Relaxed structures from a DFT study of interstitial H at the Σ5 (210)[001] symmetric tilt grain boundary in CsCl-type NiAl

They can include metastable forms and reference structures, such as a clean host or a free molecule. Learned potentials proposed many of the starting structures, and made any amorphous part.

A periodic cell (Al88HNi88), relaxed in r2SCAN with the first 24 atoms held:
177
Lattice="5.7275 6.4036 0 -5.7275 6.4036 0 0 0 28.8485" pbc="T T T"
Al -2.148 4.396 0.746
Al 0.716 4.396 0.746
Al 3.58 4.396 0.746
Al 0.716 10.8 0.746
Ni -3.58 6.177 1.605
Ni -0.716 6.177 1.605
Ni 2.148 6.177 1.605
Ni 5.012 6.177 1.605
Al 0.716 1.721 1.888
Al -2.148 8.125 1.888
Al 0.716 8.125 1.888
Al 3.58 8.125 1.888
Ni -2.148 4.043 27.233
Ni 0.716 4.044 27.233
Ni 3.58 4.043 27.233
Ni 0.716 10.447 27.233
Al -0.716 2.226 28.099
Al -3.58 8.63 28.099
Al -0.716 8.63 28.099
Al 2.148 8.63 28.099
Ni -5.012 6.721 28.502
Ni -2.148 6.721 28.502
Ni 0.716 6.721 28.502
Ni 3.58 6.721 28.502
Ni -0.715 3.613 2.636
Ni 2.148 3.613 2.636
Ni -0.716 10.017 2.636
Ni 2.148 10.017 2.636
Al -2.147 5.536 3.386
Al 0.716 5.536 3.386
Al 3.579 5.536 3.387
Al 0.716 11.94 3.386
Ni -0.716 1.111 3.921
Ni -3.58 7.514 3.921
Ni -0.716 7.515 3.921
Ni 2.147 7.515 3.921
Al -2.148 2.987 4.574
Al 0.715 2.986 4.575
Al -2.149 9.39 4.574
Al 0.715 9.391 4.573
Ni -3.579 4.883 5.261
Ni -0.716 4.882 5.262
Ni 2.146 4.882 5.261
Ni -0.717 11.287 5.261
Al -5.013 6.823 5.868
Al -2.148 6.822 5.867
Al 0.715 6.822 5.867
Al 3.578 6.822 5.867
Ni -0.718 2.323 6.48
Ni -3.58 8.727 6.481
Ni -0.716 8.728 6.478
Ni 2.146 8.728 6.478
Al -2.149 4.255 7.167
Al 0.714 4.253 7.168
Al 3.578 4.255 7.167
Al 0.714 10.66 7.165
Ni -3.579 6.192 7.803
Ni -0.716 6.189 7.804
Ni 2.144 6.189 7.804
Ni 5.007 6.192 7.803
Al 0.714 1.707 8.424
Al -2.146 8.112 8.422
Al 0.714 8.111 8.423
Al 3.573 8.112 8.422
Ni -0.72 3.638 9.085
Ni 2.146 3.638 9.085
Ni -0.716 10.046 9.081
Ni 2.143 10.046 9.081
Al -2.149 5.544 9.731
Al 0.713 5.541 9.731
Al 3.576 5.543 9.731
Al 0.713 11.951 9.726
Ni -0.73 1.063 10.351
Ni -3.572 7.466 10.351
Ni -0.715 7.459 10.359
Ni 2.14 7.459 10.359
Al -2.157 2.987 10.963
Al 0.712 2.979 10.969
Al -2.145 9.391 10.963
Al 0.712 9.389 10.961
Ni -3.587 4.877 11.68
Ni -0.715 4.867 11.675
Ni 2.141 4.867 11.675
Ni -0.716 11.28 11.681
Al -5.016 6.822 12.25
Al -2.143 6.81 12.286
Al 0.712 6.807 12.296
Al 3.567 6.81 12.286
Ni -0.735 2.331 12.804
Ni -3.569 8.734 12.803
Ni -0.717 8.728 12.801
Ni 2.141 8.729 12.801
Al 0.712 4.136 13.675
Al 3.577 4.15 13.663
Al -2.152 4.15 13.663
Al 0.712 10.535 13.652
Ni -3.568 6.077 14.068
Ni -0.715 6.058 14.077
Ni 2.141 6.058 14.077
Ni 4.992 6.077 14.069
H -5.015 6.788 14.46
Al -0.755 2.024 15.188
Al -3.548 8.428 15.188
Al -0.712 8.398 15.169
Al 2.137 8.398 15.169
Ni -2.139 6.622 16.037
Ni 0.713 6.617 16.032
Ni 3.564 6.622 16.038
Ni -5.014 6.628 16.064
Al -3.573 4.673 16.321
Al -0.72 4.672 16.32
Al 2.145 4.672 16.32
Al -0.729 11.077 16.321
Ni -2.167 2.782 17.075
Ni 0.711 2.777 17.059
Ni -2.137 9.186 17.075
Ni 0.712 9.188 17.062
Al -0.733 0.862 17.825
Al -3.569 7.266 17.825
Al -0.712 7.26 17.82
Al 2.138 7.26 17.821
Ni 0.714 11.7 18.342
Ni -2.143 5.28 18.354
Ni 0.714 5.275 18.351
Ni 3.57 5.28 18.354
Al -0.718 3.403 19.007
Al 2.144 3.403 19.007
Al -0.714 9.816 19.008
Al 2.141 9.816 19.008
Ni 0.714 1.508 19.695
Ni -2.142 7.916 19.697
Ni 0.713 7.916 19.699
Ni 3.569 7.916 19.697
Al -3.579 5.972 20.299
Al -0.716 5.969 20.301
Al 2.144 5.969 20.301
Al 5.008 5.972 20.299
Ni -2.149 4.066 20.914
Ni 0.715 4.063 20.915
Ni 3.578 4.066 20.914
Ni 0.714 10.474 20.914
Al -0.718 2.131 21.6
Al -3.581 8.535 21.6
Al -0.716 8.538 21.604
Al 2.145 8.538 21.604
Ni -5.013 6.595 22.235
Ni -2.148 6.597 22.236
Ni 0.715 6.596 22.238
Ni 3.577 6.597 22.236
Al -3.58 4.677 22.86
Al -0.717 4.676 22.86
Al 2.147 4.676 22.86
Al -0.717 11.08 22.86
Ni -2.148 2.74 23.518
Ni 0.715 2.739 23.517
Ni -2.149 9.144 23.518
Ni 0.715 9.143 23.522
Al -0.716 0.835 24.163
Al -3.58 7.239 24.163
Al -0.717 7.239 24.165
Al 2.148 7.239 24.165
Ni -2.148 5.325 24.797
Ni 0.715 5.326 24.797
Ni 3.579 5.325 24.797
Ni 0.716 11.728 24.797
Al -0.716 3.395 25.396
Al 2.147 3.395 25.396
Al -0.717 9.799 25.397
Al 2.148 9.799 25.397
Ni 0.716 1.506 26.107
Ni -2.149 7.91 26.106
Ni 0.716 7.91 26.107
Ni 3.58 7.91 26.107
Al -3.58 5.967 26.729
Al -0.716 5.968 26.729
Al 2.148 5.968 26.729
Al 5.012 5.968 26.729

A periodic cell (Al88HNi88), relaxed in r2SCAN with the first 24 atoms held:
177
Lattice="5.7275 6.4036 0 -5.7275 6.4036 0 0 0 28.8485" pbc="T T T"
Al -2.148 4.396 0.746
Al 0.716 4.396 0.746
Al 3.58 4.396 0.746
Al 0.716 10.8 0.746
Ni -3.58 6.177 1.605
Ni -0.716 6.177 1.605
Ni 2.148 6.177 1.605
Ni 5.012 6.177 1.605
Al 0.716 1.721 1.888
Al -2.148 8.125 1.888
Al 0.716 8.125 1.888
Al 3.58 8.125 1.888
Ni -2.148 4.043 27.233
Ni 0.716 4.044 27.233
Ni 3.58 4.043 27.233
Ni 0.716 10.447 27.233
Al -0.716 2.226 28.099
Al -3.58 8.63 28.099
Al -0.716 8.63 28.099
Al 2.148 8.63 28.099
Ni -5.012 6.721 28.502
Ni -2.148 6.721 28.502
Ni 0.716 6.721 28.502
Ni 3.58 6.721 28.502
Ni -0.715 3.613 2.636
Ni 2.148 3.613 2.636
Ni -0.716 10.016 2.636
Ni 2.148 10.017 2.637
Al -2.147 5.536 3.386
Al 0.716 5.536 3.386
Al 3.58 5.536 3.386
Al 0.715 11.94 3.386
Ni -0.717 1.112 3.921
Ni -3.58 7.515 3.921
Ni -0.716 7.515 3.921
Ni 2.147 7.516 3.921
Al -2.148 2.987 4.574
Al 0.715 2.986 4.574
Al -2.148 9.39 4.574
Al 0.715 9.39 4.575
Ni -3.58 4.884 5.258
Ni -0.716 4.883 5.26
Ni 2.147 4.881 5.26
Ni -0.717 11.286 5.26
Al -5.013 6.824 5.866
Al -2.148 6.824 5.866
Al 0.715 6.823 5.867
Al 3.578 6.822 5.867
Ni -0.718 2.324 6.481
Ni -3.581 8.727 6.48
Ni -0.716 8.728 6.481
Ni 2.147 8.726 6.479
Al -2.152 4.256 7.165
Al 0.713 4.255 7.164
Al 3.58 4.255 7.165
Al 0.717 10.66 7.164
Ni -3.582 6.193 7.798
Ni -0.719 6.192 7.802
Ni 2.146 6.188 7.803
Ni 5.011 6.192 7.802
Al 0.714 1.708 8.425
Al -2.15 8.112 8.425
Al 0.717 8.111 8.424
Al 3.575 8.111 8.424
Ni -0.725 3.644 9.079
Ni 2.145 3.645 9.074
Ni -0.712 10.047 9.079
Ni 2.145 10.045 9.084
Al -2.154 5.548 9.728
Al 0.714 5.546 9.729
Al 3.577 5.546 9.729
Al 0.717 11.951 9.728
Ni -0.726 1.058 10.357
Ni -3.583 7.465 10.368
Ni -0.711 7.462 10.357
Ni 2.146 7.455 10.369
Al 0.707 2.989 10.949
Al -2.145 9.392 10.949
Al -2.153 2.985 10.965
Al 0.715 9.389 10.965
Ni -3.582 4.875 11.683
Ni -0.714 4.87 11.671
Ni 2.145 4.879 11.678
Ni -0.723 11.273 11.671
Al -5.028 6.802 12.271
Al -2.137 6.802 12.271
Al 0.708 6.815 12.303
Al 3.582 6.815 12.303
Ni -0.711 2.332 12.799
Ni 2.144 2.416 12.79
Ni -0.727 8.736 12.799
Ni 2.145 8.729 12.805
H -3.586 7.521 13.644
Al -2.137 4.129 13.663
Al 0.7 4.18 13.681
Al 3.59 4.18 13.681
Al 0.7 10.533 13.664
Ni -3.581 5.978 14.111
Ni -0.739 6.074 14.079
Ni 2.145 6.082 14.08
Ni 5.03 6.074 14.079
Al -0.72 1.994 15.169
Al -0.719 8.398 15.169
Al 2.144 8.395 15.174
Al -3.583 8.467 15.247
Ni -5.005 6.635 16.048
Ni -2.161 6.635 16.048
Ni 0.705 6.616 16.029
Ni 3.583 6.616 16.029
Al -3.583 4.67 16.323
Al -0.732 4.677 16.314
Al 2.144 4.685 16.331
Al -0.707 11.081 16.314
Ni -2.156 2.777 17.065
Ni 0.693 2.789 17.08
Ni -2.133 9.192 17.081
Ni 0.715 9.18 17.065
Al -0.723 0.855 17.82
Al -3.583 7.266 17.833
Al -0.715 7.258 17.82
Al 2.145 7.253 17.814
Ni -2.154 5.284 18.355
Ni 0.708 5.275 18.351
Ni 3.583 5.275 18.351
Ni 0.717 11.688 18.355
Al -0.727 3.405 19.013
Al 2.145 3.406 19.012
Al -0.71 9.809 19.013
Al 2.145 9.806 19.007
Ni 0.709 1.51 19.698
Ni -2.146 7.913 19.698
Ni 0.717 7.908 19.694
Ni 3.573 7.908 19.694
Al -3.582 5.971 20.304
Al -0.718 5.968 20.302
Al 2.146 5.965 20.299
Al 5.009 5.968 20.302
Ni -2.153 4.065 20.917
Ni 0.712 4.062 20.917
Ni 3.58 4.062 20.917
Ni 0.718 10.469 20.918
Al -0.721 2.13 21.602
Al -3.581 8.534 21.602
Al -0.715 8.533 21.602
Al 2.146 8.533 21.602
Ni -5.014 6.596 22.238
Ni -2.148 6.595 22.238
Ni 0.716 6.594 22.237
Ni 3.577 6.593 22.236
Al -3.581 4.676 22.863
Al -0.718 4.675 22.861
Al 2.147 4.674 22.861
Al -0.717 11.079 22.862
Ni -2.149 2.739 23.52
Ni 0.714 2.738 23.518
Ni -2.148 9.142 23.519
Ni 0.716 9.142 23.52
Al -0.717 0.834 24.164
Al -3.58 7.238 24.164
Al -0.716 7.238 24.164
Al 2.147 7.238 24.164
Ni -2.148 5.325 24.799
Ni 0.716 5.324 24.798
Ni 3.579 5.324 24.798
Ni 0.715 11.729 24.799
Al -0.716 3.395 25.396
Al 2.147 3.394 25.396
Al -0.716 9.798 25.396
Al 2.148 9.799 25.397
Ni 0.716 1.506 26.106
Ni -2.148 7.91 26.106
Ni 0.716 7.91 26.107
Ni 3.579 7.91 26.107
Al -3.58 5.967 26.729
Al -0.716 5.968 26.729
Al 2.148 5.968 26.729
Al 5.011 5.967 26.729

A periodic cell (Al88HNi88), relaxed in r2SCAN with the first 24 atoms held:
177
Lattice="5.7275 6.4036 0 -5.7275 6.4036 0 0 0 28.8485" pbc="T T T"
Al -2.148 4.396 0.746
Al 0.716 4.396 0.746
Al 3.58 4.396 0.746
Al 0.716 10.8 0.746
Ni -3.58 6.177 1.605
Ni -0.716 6.177 1.605
Ni 2.148 6.177 1.605
Ni 5.012 6.177 1.605
Al 0.716 1.721 1.888
Al -2.148 8.125 1.888
Al 0.716 8.125 1.888
Al 3.58 8.125 1.888
Ni -2.148 4.043 27.233
Ni 0.716 4.044 27.233
Ni 3.58 4.043 27.233
Ni 0.716 10.447 27.233
Al -0.716 2.226 28.099
Al -3.58 8.63 28.099
Al -0.716 8.63 28.099
Al 2.148 8.63 28.099
Ni -5.012 6.721 28.502
Ni -2.148 6.721 28.502
Ni 0.716 6.721 28.502
Ni 3.58 6.721 28.502
Ni -0.716 3.614 2.637
Ni 2.148 3.614 2.637
Ni -0.716 10.018 2.638
Ni 2.148 10.018 2.638
Al -2.148 5.539 3.386
Al 0.716 5.538 3.387
Al 3.58 5.539 3.386
Al 0.716 11.942 3.386
Ni -0.717 1.116 3.921
Ni -3.58 7.519 3.921
Ni -0.716 7.517 3.922
Ni 2.147 7.517 3.922
Al -2.149 2.99 4.576
Al 0.716 2.991 4.576
Al -2.147 9.394 4.576
Al 0.715 9.393 4.577
Ni -3.582 4.887 5.259
Ni -0.718 4.888 5.26
Ni 2.148 4.888 5.26
Ni -0.715 11.29 5.26
Al -5.013 6.83 5.867
Al -2.15 6.829 5.868
Al 0.715 6.828 5.869
Al 3.58 6.829 5.868
Ni -0.718 2.331 6.482
Ni -3.58 8.734 6.482
Ni -0.717 8.731 6.485
Ni 2.146 8.731 6.485
Al -2.153 4.264 7.165
Al 0.714 4.266 7.165
Al 3.582 4.264 7.165
Al 0.714 10.665 7.167
Ni -3.585 6.2 7.8
Ni -0.722 6.2 7.804
Ni 2.15 6.2 7.803
Ni 5.013 6.2 7.8
Al 0.714 1.72 8.425
Al -2.153 8.12 8.43
Al 0.714 8.118 8.43
Al 3.58 8.12 8.43
Ni -0.724 3.661 9.074
Ni 2.151 3.661 9.074
Ni -0.716 10.055 9.085
Ni 2.143 10.055 9.085
Al -2.156 5.561 9.731
Al 0.713 5.563 9.731
Al 3.583 5.562 9.731
Al 0.713 11.959 9.73
Ni -0.708 1.076 10.372
Ni -3.594 7.479 10.372
Ni -0.721 7.472 10.368
Ni 2.147 7.472 10.368
Al 0.713 3.014 10.939
Al -2.149 2.998 10.96
Al -2.153 9.401 10.96
Al 0.713 9.395 10.972
Ni -3.58 4.873 11.678
Ni -0.722 4.891 11.676
Ni 2.148 4.891 11.676
Ni -0.722 11.277 11.678
Al -5.015 6.789 12.286
Al -2.162 6.829 12.289
Al 0.713 6.838 12.304
Al 3.587 6.829 12.289
Ni -0.719 2.357 12.822
Ni -3.584 8.76 12.822
Ni -0.729 8.75 12.813
Ni 2.154 8.751 12.813
H 0.712 2.285 13.57
Al -2.152 4.168 13.675
Al 3.577 4.168 13.675
Al 0.713 4.271 13.653
Al 0.713 10.566 13.673
Ni -3.577 6.067 14.084
Ni -0.751 6.102 14.074
Ni 2.177 6.102 14.074
Ni 5.002 6.066 14.084
Al -0.771 1.975 15.21
Al -3.532 8.379 15.21
Al -0.708 8.398 15.182
Al 2.132 8.398 15.182
Ni -5.015 6.619 16.03
Ni -2.132 6.598 16.048
Ni 0.712 6.599 16.029
Ni 3.557 6.598 16.048
Al -0.718 4.648 16.315
Al 2.143 4.648 16.315
Al -3.585 4.668 16.323
Al -0.718 11.071 16.323
Ni -2.173 2.769 17.084
Ni 0.711 2.759 17.052
Ni -2.131 9.172 17.084
Ni 0.711 9.178 17.075
Al -0.724 0.84 17.821
Al -3.578 7.243 17.821
Al -0.709 7.245 17.825
Al 2.135 7.245 17.825
Ni 0.713 5.258 18.347
Ni -2.146 5.265 18.357
Ni 3.572 5.266 18.357
Ni 0.713 11.679 18.353
Al -0.718 3.388 19.007
Al 2.144 3.388 19.007
Al -0.715 9.8 19.017
Al 2.141 9.8 19.017
Ni 0.713 1.491 19.691
Ni -2.147 7.899 19.696
Ni 0.713 7.901 19.703
Ni 3.574 7.899 19.695
Al -3.58 5.957 20.303
Al -0.716 5.956 20.302
Al 2.143 5.956 20.302
Al 5.007 5.957 20.303
Ni 0.714 4.049 20.915
Ni -2.147 4.053 20.917
Ni 3.575 4.053 20.917
Ni 0.714 10.459 20.923
Al -0.717 2.119 21.601
Al -3.582 8.522 21.601
Al -0.719 8.525 21.605
Al 2.147 8.525 21.605
Ni -5.013 6.584 22.239
Ni -2.148 6.587 22.238
Ni 0.714 6.587 22.238
Ni 3.577 6.587 22.238
Al -3.579 4.668 22.863
Al -0.716 4.667 22.861
Al 2.145 4.667 22.861
Al -0.719 11.071 22.863
Ni -2.147 2.733 23.519
Ni 0.715 2.73 23.518
Ni -2.15 9.136 23.519
Ni 0.715 9.137 23.521
Al -0.717 0.829 24.165
Al -3.58 7.232 24.165
Al -0.717 7.233 24.165
Al 2.147 7.233 24.165
Ni -2.147 5.32 24.798
Ni 0.715 5.321 24.798
Ni 3.578 5.32 24.798
Ni 0.715 11.723 24.798
Al -0.715 3.391 25.397
Al 2.147 3.391 25.397
Al -0.717 9.795 25.397
Al 2.148 9.795 25.397
Ni 0.716 1.504 26.107
Ni -2.148 7.907 26.107
Ni 0.716 7.908 26.106
Ni 3.58 7.907 26.107
Al -3.58 5.966 26.729
Al -0.716 5.966 26.729
Al 2.148 5.966 26.729
Al 5.011 5.966 26.729

A periodic cell (Al88HNi88), relaxed in r2SCAN with the first 24 atoms held:
177
Lattice="5.7275 6.4036 0 -5.7275 6.4036 0 0 0 28.8485" pbc="T T T"
Al -2.148 4.396 0.746
Al 0.716 4.396 0.746
Al 3.58 4.396 0.746
Al 0.716 10.8 0.746
Ni -3.58 6.177 1.605
Ni -0.716 6.177 1.605
Ni 2.148 6.177 1.605
Ni 5.012 6.177 1.605
Al 0.716 1.721 1.888
Al -2.148 8.125 1.888
Al 0.716 8.125 1.888
Al 3.58 8.125 1.888
Ni -2.148 4.043 27.233
Ni 0.716 4.044 27.233
Ni 3.58 4.043 27.233
Ni 0.716 10.447 27.233
Al -0.716 2.226 28.099
Al -3.58 8.63 28.099
Al -0.716 8.63 28.099
Al 2.148 8.63 28.099
Ni -5.012 6.721 28.502
Ni -2.148 6.721 28.502
Ni 0.716 6.721 28.502
Ni 3.58 6.721 28.502
Ni -0.716 3.614 2.636
Ni 2.148 3.614 2.636
Ni -0.716 10.017 2.636
Ni 2.148 10.017 2.636
Al -2.148 5.537 3.386
Al 0.716 5.537 3.386
Al 3.58 5.537 3.386
Al 0.716 11.941 3.386
Ni -0.717 1.113 3.921
Ni -3.58 7.517 3.92
Ni -0.716 7.517 3.92
Ni 2.148 7.517 3.921
Al -2.148 2.989 4.575
Al 0.715 2.989 4.574
Al -2.148 9.393 4.574
Al 0.716 9.392 4.575
Ni -3.58 4.885 5.261
Ni -0.717 4.885 5.26
Ni 2.147 4.885 5.261
Ni -0.716 11.289 5.26
Al -5.013 6.826 5.866
Al -2.148 6.826 5.866
Al 0.715 6.826 5.867
Al 3.579 6.827 5.867
Ni -0.717 2.328 6.48
Ni -3.58 8.731 6.479
Ni -0.717 8.732 6.48
Ni 2.147 8.731 6.481
Al -2.149 4.259 7.166
Al 0.714 4.26 7.166
Al 3.579 4.26 7.166
Al 0.714 10.663 7.166
Ni -3.581 6.197 7.8
Ni -0.718 6.197 7.801
Ni 2.146 6.197 7.803
Ni 5.011 6.197 7.801
Al 0.715 1.714 8.423
Al -2.151 8.118 8.423
Al 0.714 8.116 8.425
Al 3.578 8.117 8.424
Ni -0.718 3.648 9.085
Ni 2.146 3.65 9.081
Ni -0.719 10.052 9.085
Ni 2.145 10.05 9.081
Al -2.152 5.551 9.726
Al 0.713 5.553 9.729
Al 3.578 5.553 9.729
Al 0.715 11.955 9.726
Ni -0.712 1.065 10.356
Ni -3.582 7.467 10.359
Ni -0.725 7.468 10.356
Ni 2.145 7.465 10.359
Al -2.152 2.987 10.961
Al 0.717 2.993 10.961
Al -2.154 9.397 10.961
Al 0.715 9.391 10.962
Ni -3.582 4.875 11.67
Ni -0.723 4.877 11.668
Ni 2.145 4.885 11.681
Ni -0.714 11.28 11.668
Al -5.01 6.819 12.29
Al -2.155 6.819 12.29
Al 0.699 6.824 12.282
Al 3.591 6.824 12.282
Ni -0.713 2.339 12.795
Ni -3.583 8.74 12.802
Ni -0.725 8.743 12.795
Ni 2.145 8.733 12.806
Al 0.704 4.15 13.663
Al 3.586 4.15 13.663
Al -2.151 4.156 13.655
Al 0.714 10.56 13.655
Ni 2.145 6.056 14.03
Ni -3.582 6.064 14.071
Ni -0.731 6.063 14.063
Ni 5.022 6.063 14.063
Al -0.699 2.004 15.159
Al -3.583 8.396 15.167
Al -0.741 8.408 15.159
Al 2.143 8.474 15.169
H 2.143 6.552 15.535
Ni -5.003 6.615 16.033
Ni -2.163 6.615 16.033
Ni 0.609 6.619 16.046
Ni 3.678 6.619 16.046
Al -0.739 4.648 16.314
Al -3.583 4.669 16.327
Al -0.7 11.052 16.314
Al 2.144 4.642 16.357
Ni -2.153 2.755 17.063
Ni 0.714 2.77 17.068
Ni -2.154 9.174 17.068
Ni 0.711 9.159 17.063
Al -0.695 0.853 17.84
Al 2.144 7.249 17.825
Al -3.583 7.253 17.826
Al -0.744 7.257 17.841
Ni 0.705 5.28 18.344
Ni 3.585 5.281 18.343
Ni -2.159 5.265 18.354
Ni 0.721 11.669 18.354
Al -0.719 3.4 19.008
Al 2.145 3.406 19.011
Al -0.719 9.804 19.008
Al 2.145 9.793 19.009
Ni 0.722 1.511 19.708
Ni -2.159 7.915 19.709
Ni 0.709 7.905 19.7
Ni 3.581 7.905 19.7
Al -3.582 5.962 20.304
Al -0.723 5.962 20.303
Al 2.146 5.963 20.297
Al 5.014 5.962 20.302
Ni -2.15 4.055 20.918
Ni 0.714 4.061 20.916
Ni 3.578 4.061 20.916
Ni 0.714 10.459 20.918
Al -0.717 2.126 21.606
Al -3.582 8.533 21.612
Al -0.718 8.529 21.606
Al 2.146 8.526 21.603
Ni -5.012 6.59 22.241
Ni -2.15 6.59 22.241
Ni 0.713 6.588 22.236
Ni 3.579 6.588 22.236
Al -3.581 4.67 22.862
Al -0.718 4.67 22.862
Al 2.146 4.671 22.862
Al -0.717 11.074 22.862
Ni -2.149 2.735 23.52
Ni 0.714 2.735 23.525
Ni -2.148 9.139 23.525
Ni 0.716 9.139 23.52
Al -0.718 0.831 24.165
Al -3.581 7.235 24.167
Al -0.716 7.235 24.165
Al 2.147 7.234 24.164
Ni -2.149 5.323 24.798
Ni 0.715 5.322 24.798
Ni 3.579 5.322 24.798
Ni 0.716 11.726 24.798
Al -0.717 3.393 25.398
Al 2.147 3.393 25.398
Al -0.715 9.797 25.398
Al 2.148 9.796 25.397
Ni 0.715 1.505 26.107
Ni -2.147 7.909 26.107
Ni 0.717 7.908 26.107
Ni 3.579 7.908 26.107
Al -3.58 5.967 26.73
Al -0.716 5.967 26.729
Al 2.148 5.967 26.729
Al 5.011 5.967 26.729

A periodic cell (Al88HNi88), relaxed in r2SCAN with the first 24 atoms held:
177
Lattice="5.7275 6.4036 0 -5.7275 6.4036 0 0 0 28.8485" pbc="T T T"
Al -2.148 4.396 0.746
Al 0.716 4.396 0.746
Al 3.58 4.396 0.746
Al 0.716 10.8 0.746
Ni -3.58 6.177 1.605
Ni -0.716 6.177 1.605
Ni 2.148 6.177 1.605
Ni 5.012 6.177 1.605
Al 0.716 1.721 1.888
Al -2.148 8.125 1.888
Al 0.716 8.125 1.888
Al 3.58 8.125 1.888
Ni -2.148 4.043 27.233
Ni 0.716 4.044 27.233
Ni 3.58 4.043 27.233
Ni 0.716 10.447 27.233
Al -0.716 2.226 28.099
Al -3.58 8.63 28.099
Al -0.716 8.63 28.099
Al 2.148 8.63 28.099
Ni -5.012 6.721 28.502
Ni -2.148 6.721 28.502
Ni 0.716 6.721 28.502
Ni 3.58 6.721 28.502
Ni -0.716 3.614 2.638
Ni 2.148 3.614 2.638
Ni -0.716 10.017 2.637
Ni 2.148 10.017 2.637
Al -2.148 5.538 3.387
Al 0.716 5.538 3.388
Al 3.58 5.538 3.387
Al 0.716 11.942 3.387
Ni -0.716 1.114 3.922
Ni -3.58 7.518 3.922
Ni -0.716 7.517 3.922
Ni 2.147 7.517 3.922
Al -2.149 2.99 4.577
Al 0.716 2.99 4.578
Al -2.148 9.393 4.577
Al 0.716 9.393 4.577
Ni -3.581 4.887 5.262
Ni -0.717 4.886 5.263
Ni 2.148 4.887 5.263
Ni -0.716 11.29 5.262
Al -5.013 6.829 5.869
Al -2.15 6.828 5.869
Al 0.715 6.827 5.869
Al 3.579 6.829 5.869
Ni -0.718 2.331 6.485
Ni -3.58 8.734 6.486
Ni -0.716 8.732 6.485
Ni 2.146 8.732 6.485
Al -2.152 4.263 7.169
Al 0.715 4.263 7.169
Al 3.581 4.263 7.169
Al 0.714 10.666 7.17
Ni -3.585 6.202 7.806
Ni -0.72 6.2 7.804
Ni 2.148 6.2 7.804
Ni 5.013 6.202 7.806
Al 0.714 1.718 8.43
Al -2.15 8.119 8.431
Al 0.714 8.117 8.431
Al 3.578 8.119 8.431
Ni -0.723 3.654 9.084
Ni 2.15 3.654 9.084
Ni -0.715 10.053 9.088
Ni 2.141 10.053 9.088
Al -2.158 5.558 9.729
Al 0.713 5.557 9.729
Al 3.584 5.558 9.729
Al 0.713 11.959 9.736
Ni -0.716 1.068 10.371
Ni -3.586 7.472 10.371
Ni -0.721 7.465 10.371
Ni 2.146 7.465 10.371
Al -2.154 2.993 10.966
Al 0.713 3.002 10.956
Al -2.148 9.397 10.966
Al 0.713 9.395 10.969
Ni -3.584 4.881 11.681
Ni -0.735 4.893 11.661
Ni 2.161 4.892 11.661
Ni -0.718 11.285 11.681
Al -5.015 6.824 12.306
Al -2.154 6.825 12.308
Al 0.713 6.822 12.305
Al 3.58 6.826 12.308
Ni -0.714 2.35 12.796
Ni -0.719 8.743 12.807
Ni 2.144 8.744 12.807
Ni -3.588 8.753 12.797
Al 0.713 4.188 13.588
Al -2.144 4.149 13.681
Al 3.57 4.149 13.681
Al 0.713 10.553 13.672
Ni -3.583 6.052 14.079
Ni -0.72 6.063 14.086
Ni 2.147 6.063 14.086
Ni 5.009 6.052 14.079
Al -0.767 1.951 15.139
Al -3.536 8.355 15.14
Al -0.708 8.393 15.172
Al 2.131 8.393 15.172
H 0.708 3.357 15.593
Ni -5.016 6.614 16.025
Ni -2.151 6.614 16.038
Ni 0.712 6.609 16.04
Ni 3.576 6.614 16.038
Al -3.59 4.666 16.318
Al -0.751 4.695 16.345
Al 2.175 4.695 16.344
Al -0.713 11.069 16.318
Ni 0.712 2.774 17.041
Ni -2.16 2.775 17.054
Ni -2.146 9.178 17.054
Ni 0.711 9.172 17.069
Al -0.718 0.852 17.815
Al -3.584 7.255 17.814
Al -0.72 7.255 17.822
Al 2.145 7.255 17.822
Ni 0.713 5.275 18.349
Ni -2.163 5.281 18.361
Ni 3.59 5.281 18.361
Ni 0.713 11.68 18.352
Al -0.722 3.402 19.002
Al 2.148 3.402 19.002
Al -0.719 9.801 19.006
Al 2.145 9.802 19.006
Ni 0.713 1.507 19.693
Ni -2.154 7.906 19.694
Ni 0.713 7.907 19.695
Ni 3.58 7.907 19.693
Al -3.586 5.967 20.303
Al -0.719 5.964 20.3
Al 2.146 5.964 20.3
Al 5.013 5.967 20.303
Ni -2.152 4.06 20.913
Ni 0.714 4.059 20.908
Ni 3.581 4.06 20.913
Ni 0.714 10.462 20.914
Al -0.716 2.127 21.599
Al -3.583 8.531 21.599
Al -0.719 8.53 21.6
Al 2.147 8.53 21.6
Ni -5.013 6.589 22.243
Ni -2.15 6.592 22.237
Ni 0.715 6.592 22.236
Ni 3.579 6.592 22.237
Al -3.58 4.671 22.86
Al -0.716 4.672 22.858
Al 2.146 4.672 22.858
Al -0.718 11.075 22.86
Ni -2.148 2.737 23.517
Ni 0.715 2.736 23.517
Ni -2.149 9.14 23.518
Ni 0.715 9.139 23.517
Al -0.717 0.833 24.165
Al -3.58 7.237 24.165
Al -0.716 7.236 24.163
Al 2.147 7.236 24.163
Ni -2.147 5.323 24.796
Ni 0.716 5.323 24.797
Ni 3.578 5.323 24.796
Ni 0.715 11.727 24.796
Al -0.716 3.394 25.396
Al 2.147 3.394 25.396
Al -0.716 9.797 25.396
Al 2.147 9.797 25.396
Ni 0.716 1.506 26.107
Ni -2.147 7.909 26.106
Ni 0.716 7.909 26.106
Ni 3.579 7.909 26.106
Al -3.58 5.967 26.728
Al -0.716 5.967 26.729
Al 2.148 5.967 26.729
Al 5.012 5.967 26.728
